Relaxed surfaces of ErCl2 (P63/mmc)

Miller indices refer to the conventional cell with roughly a = 3.6 Å, c = 13.1 Å. A slab's termination, or an adsorbate's site, needn't be the most stable one. Unless it was free, the lattice is the bulk crystal's, which may come from another functional.

A (0001) slab (16 Cl and 8 Er atoms), relaxed in r2SCAN+D4:
24
Lattice="3.6369 0 0 0 12.6166 0 0 0 25.2428" pbc="T T F"
Cl 1.818 1.056 7.636
Cl 0 4.21 7.63
Cl 1.818 7.364 7.636
Cl 0 10.518 7.63
Er 0 2.117 9.342
Er 1.818 5.263 9.342
Er 0 8.426 9.342
Er 1.818 11.571 9.342
Cl 1.818 1.055 11.046
Cl 1.818 7.363 11.046
Cl 0 4.21 11.052
Cl 0 10.518 11.052
Cl 0 2.099 14.191
Cl 1.818 5.253 14.197
Cl 0 8.407 14.191
Cl 1.818 11.561 14.197
Er 1.818 1.046 15.901
Er 0 4.191 15.901
Er 1.818 7.354 15.901
Er 0 10.499 15.901
Cl 0 2.099 17.613
Cl 1.818 5.253 17.607
Cl 0 8.407 17.613
Cl 1.818 11.561 17.607
